Relaxed structures from a DFT study of SiMe3(OMe) adsorbed on fluorinated α-Al2O3(0001), with 15.3 bridging F per nm²

They can include metastable forms and reference structures, such as a clean host or a free molecule. Learned potentials proposed many of the starting structures, and made any amorphous part.

A slab (Al42C4F42H12O43Si), relaxed in r2SCAN+rVV10 with the first 28 atoms held:
144
Lattice="12.5758 0 0 -6.2879 10.891 0 0 0 27" pbc="T T F"
F 10.91 0.639 5
F 1.387 1.123 5.001
F 3.873 1.349 5.001
F 6.419 2.195 5.001
F 9.472 2.679 5
F -0.618 2.905 5
F 1.928 3.751 5
F 4.981 4.235 5
F 7.466 4.461 5
F -2.563 5.307 5
F 0.489 5.791 5
F 2.975 6.017 5
F 5.521 6.863 5
F -4.002 7.347 5
F -1.516 7.573 5
F 1.03 8.419 5.001
F 4.082 8.903 5
F 6.568 9.129 5
F -3.462 9.975 5
F -0.409 10.459 5
F 2.077 10.684 5
Al 5.391 1.038 5.824
Al 0.899 2.593 5.824
Al 8.984 4.149 5.824
Al 4.492 5.705 5.824
Al 0.001 7.261 5.824
Al -4.49 8.817 5.824
Al 3.594 10.373 5.824
Al 2.696 0.519 6.153
Al 10.78 2.074 6.152
Al 6.289 3.631 6.152
Al 1.798 5.187 6.153
Al -2.694 6.742 6.152
Al 5.39 8.298 6.153
Al 0.9 9.854 6.153
O 4.28 0.077 7.066
O 6.778 0.556 7.065
O 9.605 0.924 7.065
O -0.211 1.631 7.066
O 2.287 2.112 7.066
O 5.113 2.48 7.066
O 7.873 3.188 7.066
O 10.372 3.668 7.066
O 0.622 4.035 7.066
O 3.381 4.744 7.066
O 5.88 5.223 7.065
O 8.707 5.591 7.065
O -1.11 6.3 7.065
O 1.389 6.78 7.068
O 4.215 7.147 7.068
O 6.975 7.856 7.066
O -3.102 8.336 7.065
O -0.276 8.703 7.066
O 2.484 9.411 7.068
O 4.982 9.891 7.066
O -4.767 10.259 7.066
Al 0.001 -0.001 7.882
Al 8.086 1.555 7.88
Al 3.594 3.113 7.88
Al -0.897 4.668 7.88
Al 7.187 6.223 7.88
Al 2.696 7.78 7.893
Al -1.795 9.335 7.879
Al 5.39 1.038 8.425
Al 0.899 2.592 8.425
Al 8.985 4.149 8.425
Al 4.492 5.707 8.427
Al 0.003 7.261 8.426
Al -4.49 8.816 8.425
Al 3.594 10.37 8.427
O 8.361 0.115 9.239
O 11.188 0.481 9.243
O 1.113 0.961 9.243
O 3.871 1.668 9.243
O 6.696 2.039 9.241
O 9.197 2.517 9.242
O -0.622 3.223 9.242
O 2.206 3.593 9.241
O 4.706 4.073 9.242
O 7.466 4.78 9.24
O -2.285 5.149 9.243
O 0.212 5.626 9.238
O 2.973 6.336 9.246
O 5.803 6.705 9.24
O 8.302 7.185 9.242
O -1.519 7.892 9.242
O 1.307 8.26 9.245
O 3.806 8.741 9.246
O 6.566 9.448 9.242
O -3.184 9.818 9.243
O -0.684 10.297 9.24
Al 2.695 0.519 10.164
Al 10.78 2.073 10.164
Al 6.29 3.63 10.159
Al 1.796 5.187 10.155
Al -2.692 6.742 10.162
Al 5.39 8.297 10.163
Al 0.9 9.854 10.156
Al 8.085 1.555 10.475
Al 3.595 3.112 10.474
Al -0.897 4.665 10.475
Al 7.191 6.225 10.474
Al 2.696 7.779 10.504
Al -1.796 9.336 10.473
Al -6.288 10.889 10.478
F 7.053 0.402 11.309
F 9.598 1.242 11.311
F -0.486 1.467 11.312
F 2.567 1.958 11.313
F 5.108 2.802 11.313
F 7.599 3.023 11.311
F -1.926 3.512 11.312
F 0.618 4.348 11.307
F 3.108 4.581 11.311
F 6.163 5.066 11.305
F 8.704 5.91 11.311
F -1.379 6.134 11.312
F 1.649 6.616 11.301
F 4.222 7.456 11.303
F 6.706 7.692 11.31
F -2.82 8.18 11.313
F -0.282 9.024 11.308
F 2.21 9.264 11.301
F 5.262 9.734 11.312
F -4.772 10.579 11.313
F -2.281 10.803 11.312
H 4.73 5.686 13.193
H 0.446 7.606 13.592
H 1.871 4.699 13.696
H 1.119 9.246 13.657
O 2.5 7.754 13.882
H 5.386 7.062 14.081
C 1.185 8.246 14.086
C 4.788 6.153 14.176
C 1.975 5.043 14.727
H 5.319 5.467 14.841
Si 3.095 6.533 14.836
H 0.974 5.261 15.108
H 0.935 8.314 15.151
H 2.372 4.212 15.316
C 3.196 7.112 16.609
H 3.823 8.002 16.695
H 2.216 7.35 17.028
H 3.636 6.335 17.239

A slab (Al42C4F42H12O43Si), relaxed in r2SCAN+rVV10 with the first 28 atoms held:
144
Lattice="12.5758 0 0 -6.2879 10.891 0 0 0 27" pbc="T T F"
F 10.91 0.639 5
F 1.387 1.123 5.001
F 3.873 1.349 5.001
F 6.419 2.195 5.001
F 9.472 2.679 5
F -0.618 2.905 5
F 1.928 3.751 5
F 4.981 4.235 5
F 7.466 4.461 5
F -2.563 5.307 5
F 0.489 5.791 5
F 2.975 6.017 5
F 5.521 6.863 5
F -4.002 7.347 5
F -1.516 7.573 5
F 1.03 8.419 5.001
F 4.082 8.903 5
F 6.568 9.129 5
F -3.462 9.975 5
F -0.409 10.459 5
F 2.077 10.684 5
Al 5.391 1.038 5.824
Al 0.899 2.593 5.824
Al 8.984 4.149 5.824
Al 4.492 5.705 5.824
Al 0.001 7.261 5.824
Al -4.49 8.817 5.824
Al 3.594 10.373 5.824
Al 2.696 0.519 6.153
Al 10.779 2.074 6.153
Al 6.289 3.63 6.153
Al 1.797 5.186 6.152
Al -2.694 6.742 6.152
Al 5.391 8.299 6.152
Al 0.899 9.855 6.153
O 4.28 0.076 7.066
O 6.779 0.556 7.067
O 9.604 0.924 7.068
O -0.211 1.632 7.066
O 2.287 2.112 7.066
O 5.113 2.48 7.066
O 7.873 3.188 7.067
O 10.372 3.668 7.066
O 0.622 4.036 7.066
O 3.381 4.744 7.065
O 5.879 5.224 7.065
O 8.707 5.592 7.065
O -1.11 6.299 7.066
O 1.389 6.779 7.066
O 4.215 7.148 7.066
O 6.975 7.856 7.066
O -3.103 8.335 7.066
O -0.276 8.703 7.066
O 2.483 9.412 7.066
O 4.982 9.891 7.065
O -4.767 10.259 7.066
Al 0 0 7.881
Al 8.085 1.556 7.892
Al 3.594 3.112 7.88
Al -0.897 4.667 7.88
Al 7.188 6.223 7.879
Al 2.695 7.78 7.88
Al -1.796 9.336 7.879
Al 5.392 1.037 8.425
Al 0.9 2.593 8.425
Al 8.983 4.147 8.426
Al 4.492 5.707 8.425
Al 0.001 7.26 8.425
Al -4.491 8.817 8.425
Al 3.593 10.374 8.427
O 8.362 0.114 9.246
O 11.192 0.482 9.239
O 1.115 0.961 9.241
O 3.871 1.668 9.242
O 6.697 2.036 9.242
O 9.197 2.518 9.244
O -0.621 3.225 9.241
O 2.206 3.594 9.243
O 4.705 4.074 9.239
O 7.462 4.785 9.236
O -2.286 5.15 9.242
O 0.215 5.629 9.242
O 2.972 6.337 9.242
O 5.798 6.708 9.241
O 8.299 7.185 9.243
O -1.52 7.89 9.242
O 1.307 8.261 9.241
O 3.807 8.741 9.242
O 6.566 9.448 9.242
O -3.184 9.817 9.242
O -0.686 10.294 9.239
Al 2.696 0.519 10.162
Al 10.78 2.073 10.161
Al 6.289 3.632 10.153
Al 1.798 5.187 10.163
Al -2.695 6.74 10.162
Al 5.39 8.3 10.163
Al 0.899 9.855 10.157
Al 0.002 0.001 10.476
Al 8.088 1.557 10.501
Al 3.595 3.112 10.476
Al -0.896 4.667 10.474
Al 7.186 6.225 10.473
Al 2.696 7.781 10.476
Al -1.796 9.332 10.473
F 7.042 0.398 11.306
F 9.613 1.237 11.303
F -0.479 1.472 11.307
F 2.57 1.956 11.313
F 5.112 2.803 11.307
F 7.601 3.046 11.29
F -1.924 3.514 11.311
F 0.618 4.355 11.311
F 3.109 4.58 11.312
F 6.155 5.072 11.308
F 8.699 5.908 11.312
F -1.385 6.133 11.313
F 1.667 6.625 11.311
F 4.21 7.468 11.312
F 6.701 7.692 11.312
F -2.824 8.178 11.312
F -0.281 9.019 11.309
F 2.209 9.25 11.308
F 5.262 9.737 11.311
F -4.771 10.578 11.311
F -2.28 10.8 11.31
H 5.109 1.095 13.321
H 9.116 3.585 13.39
H 0.981 9.83 13.531
O 8.128 1.87 13.897
H 7.448 3.843 13.925
C 8.357 3.254 14.098
C 5.306 1.423 14.342
H 5.105 2.497 14.393
C 1.153 10.119 14.568
Si 7.059 1.025 14.845
H 2.195 9.899 14.81
H 4.588 0.925 14.999
H 8.716 3.454 15.113
H 0.521 9.488 15.198
C 7.314 1.485 16.639
H 7.046 2.525 16.84
H 8.353 1.341 16.945
H 6.69 0.86 17.282

A slab (Al42C4F42H12O43Si), relaxed in r2SCAN+rVV10 with the first 28 atoms held:
144
Lattice="12.5758 0 0 -6.2879 10.891 0 0 0 27" pbc="T T F"
F 10.91 0.639 5
F 1.387 1.123 5.001
F 3.873 1.349 5.001
F 6.419 2.195 5.001
F 9.472 2.679 5
F -0.618 2.905 5
F 1.928 3.751 5
F 4.981 4.235 5
F 7.466 4.461 5
F -2.563 5.307 5
F 0.489 5.791 5
F 2.975 6.017 5
F 5.521 6.863 5
F -4.002 7.347 5
F -1.516 7.573 5
F 1.03 8.419 5.001
F 4.082 8.903 5
F 6.568 9.129 5
F -3.462 9.975 5
F -0.409 10.459 5
F 2.077 10.684 5
Al 5.391 1.038 5.824
Al 0.899 2.593 5.824
Al 8.984 4.149 5.824
Al 4.492 5.705 5.824
Al 0.001 7.261 5.824
Al -4.49 8.817 5.824
Al 3.594 10.373 5.824
Al 2.696 0.52 6.153
Al 10.78 2.075 6.152
Al 6.288 3.63 6.153
Al 1.798 5.186 6.153
Al -2.694 6.742 6.152
Al 5.391 8.298 6.152
Al 0.899 9.854 6.152
O 4.28 0.076 7.066
O 6.779 0.556 7.066
O 9.605 0.924 7.066
O -0.213 1.632 7.065
O 2.287 2.112 7.067
O 5.113 2.48 7.067
O 7.873 3.188 7.066
O 10.372 3.668 7.066
O 0.622 4.036 7.066
O 3.382 4.744 7.067
O 5.88 5.224 7.066
O 8.707 5.592 7.066
O -1.11 6.3 7.066
O 1.388 6.78 7.066
O 4.216 7.148 7.065
O 6.975 7.855 7.066
O -3.103 8.335 7.066
O -0.277 8.704 7.066
O 2.483 9.412 7.066
O 4.982 9.891 7.066
O -4.768 10.258 7.065
Al 0.001 0 7.879
Al 8.085 1.556 7.881
Al 3.594 3.112 7.891
Al -0.897 4.668 7.88
Al 7.187 6.222 7.881
Al 2.696 7.779 7.879
Al -1.796 9.336 7.88
Al 5.39 1.039 8.426
Al 0.9 2.593 8.425
Al 8.984 4.149 8.426
Al 4.492 5.703 8.426
Al 0 7.262 8.425
Al -4.491 8.815 8.425
Al 3.593 10.373 8.425
O 8.362 0.112 9.242
O 11.188 0.482 9.243
O 1.109 0.957 9.236
O 3.872 1.669 9.243
O 6.7 2.038 9.24
O 9.199 2.517 9.242
O -0.62 3.224 9.242
O 2.206 3.594 9.242
O 4.704 4.074 9.245
O 7.464 4.78 9.24
O -2.285 5.15 9.243
O 0.213 5.629 9.24
O 2.971 6.339 9.239
O 5.798 6.706 9.242
O 8.299 7.185 9.243
O -1.519 7.892 9.243
O 1.306 8.263 9.242
O 3.807 8.741 9.242
O 6.564 9.446 9.242
O -3.184 9.817 9.24
O -0.685 10.297 9.243
Al 2.694 0.519 10.153
Al 10.781 2.074 10.162
Al 6.288 3.628 10.162
Al 1.797 5.186 10.155
Al -2.694 6.743 10.163
Al 5.39 8.297 10.162
Al 0.898 9.856 10.163
Al 8.086 1.557 10.476
Al 3.594 3.111 10.501
Al -0.897 4.668 10.476
Al 7.187 6.223 10.476
Al 2.693 7.781 10.473
Al -1.796 9.337 10.476
Al -6.288 10.889 10.474
F 7.058 0.402 11.311
F 9.601 1.243 11.312
F -0.483 1.466 11.312
F 2.538 1.952 11.285
F 5.118 2.792 11.307
F 7.604 3.026 11.309
F -1.923 3.512 11.313
F 0.618 4.354 11.309
F 3.107 4.595 11.303
F 6.161 5.067 11.308
F 8.702 5.911 11.312
F -1.382 6.136 11.312
F 1.663 6.627 11.307
F 4.207 7.465 11.31
F 6.698 7.689 11.313
F -2.824 8.182 11.312
F -0.283 9.025 11.313
F 2.209 9.248 11.312
F 5.26 9.735 11.312
F -4.773 10.573 11.308
F -2.286 10.805 11.31
H 4.473 5.702 13.203
H 1.441 5.413 13.618
H 2.978 0.92 13.652
H 1.533 1.922 13.869
O 3.365 2.913 13.9
C 2.57 1.775 14.192
C 4.642 5.391 14.234
H 5.609 4.886 14.276
C 1.61 5.088 14.646
Si 3.282 4.28 14.838
H 4.707 6.293 14.847
H 0.801 4.405 14.917
H 2.577 1.541 15.262
H 1.524 5.966 15.291
C 3.551 3.83 16.632
H 4.477 3.265 16.763
H 2.733 3.235 17.042
H 3.627 4.735 17.241
